Relaxed crystal structures

BaHf(BO3)2 (R-3c), relaxed in HSE06:
{"group": "R-3c", "cell": {"a": 5.135, "c": 34.46}, "sites": [["Ba", "6a", 0, 0, 0.25], ["Hf", "6b", 0, 0, 0], ["B", "12c", 0, 0, 0.1318], ["O", "36f", 0.0342, 0.4542, 0.2975]]}

Lu4Hf3O12 (P-1), relaxed in HSE06:
{"group": "P-1", "cell": {"a": 6.246, "b": 6.452, "c": 6.272, "alpha": 99.86, "beta": 99.53, "gamma": 98.69}, "sites": [["Hf", "1a", 0, 0, 0], ["Hf", "2i", 0.1507, 0.3295, 0.6034], ["Lu", "2i", 0.6116, 0.1337, 0.3011], ["Lu", "2i", 0.3062, 0.6106, 0.1348], ["O", "2i", 0.3151, 0.9405, 0.0696], ["O", "2i", 0.0823, 0.3064, 0.9171], ["O", "2i", 0.9723, 0.115, 0.3223], ["O", "2i", 0.4133, 0.5675, 0.8112], ["O", "2i", 0.8284, 0.4261, 0.5732], ["O", "2i", 0.5861, 0.8209, 0.4182]]}

Lu2Hf5O13 (P1), relaxed in HSE06:
{"group": "P1", "cell": {"a": 6.198, "b": 6.346, "c": 6.268, "alpha": 100.81, "beta": 100.04, "gamma": 99.26}, "sites": [["Hf", "1a", 0.983, 0.983, 0.983], ["Hf", "1a", 0.1533, 0.2852, 0.6133], ["Hf", "1a", 0.6187, 0.1401, 0.2898], ["Hf", "1a", 0.2911, 0.6129, 0.1483], ["Hf", "1a", 0.862, 0.6733, 0.4434], ["Lu", "1a", 0.4326, 0.8578, 0.6981], ["Lu", "1a", 0.7016, 0.4283, 0.8713], ["O", "1a", 0.3093, 0.9345, 0.0812], ["O", "1a", 0.0856, 0.3069, 0.9434], ["O", "1a", 0.9542, 0.1057, 0.304], ["O", "1a", 0.5727, 0.4389, 0.2146], ["O", "1a", 0.1934, 0.5644, 0.4421], ["O", "1a", 0.4431, 0.1902, 0.5621], ["O", "1a", 0.3838, 0.5592, 0.8436], ["O", "1a", 0.8436, 0.3867, 0.5652], ["O", "1a", 0.5847, 0.833, 0.3774], ["O", "1a", 0.9547, 0.6852, 0.1281], ["O", "1a", 0.0906, 0.9506, 0.6595], ["O", "1a", 0.6748, 0.0995, 0.9591], ["O", "1a", 0.7559, 0.7395, 0.7463]]}

Lu2Hf4O11 (Cm), relaxed in HSE06:
{"group": "Cm", "cell": {"a": 6.289, "b": 10.816, "c": 6.273, "beta": 109.24}, "sites": [["Hf", "4b", 0.866, 0.1863, 0.134], ["Hf", "2a", 0.4114, 0, 0.1369], ["Hf", "2a", 0.8776, 0, 0.6041], ["Lu", "4b", 0.878, 0.3367, 0.6367], ["O", "4b", 0.2155, 0.1447, 0.2043], ["O", "4b", 0.7982, 0.1406, 0.7959], ["O", "2a", 0.2218, 0, 0.7787], ["O", "2a", 0.7864, 0, 0.2384], ["O", "4b", 0.0127, 0.3364, 0.0192], ["O", "2a", 0.5161, 0, 0.4886], ["O", "4b", 0.496, 0.32, 0.4901]]}

LuHfTaO6 (Pmn21), relaxed in HSE06:
{"group": "Pmn2_1", "cell": {"a": 3.422, "b": 5.418, "c": 11.196}, "sites": [["Lu", "2a", 0, 0.3201, 0], ["Ta", "2a", 0, 0.1721, 0.3433], ["Hf", "2a", 0, 0.1992, 0.6464], ["O", "2a", 0, 0.0859, 0.1709], ["O", "2a", 0, 0.6022, 0.1546], ["O", "2a", 0, -0.0252, 0.4918], ["O", "2a", 0, 0.4366, 0.4783], ["O", "2a", 0, 0.1101, 0.8251], ["O", "2a", 0, 0.6578, 0.8215]]}

Lu2Hf5O13 (C2), relaxed in HSE06:
{"group": "C2", "cell": {"a": 11.433, "b": 5.156, "c": 8.118, "beta": 98.07}, "sites": [["Hf", "4c", 0.0739, 0.74, 0.2231], ["Hf", "4c", 0.156, 0.289, 0.9302], ["Hf", "2b", 0, 0.2852, 0.5], ["Lu", "4c", 0.2778, 0.2526, 0.3575], ["O", "2a", 0, 0.5099, 0], ["O", "4c", 0.1952, 0.0134, 0.136], ["O", "4c", 0.2154, 0.5289, 0.139], ["O", "4c", 0.9444, -0.0007, 0.1854], ["O", "4c", 0.9236, 0.4872, 0.2879], ["O", "4c", 0.1233, 1.0104, 0.4479], ["O", "4c", 0.1389, 0.5151, 0.423]]}
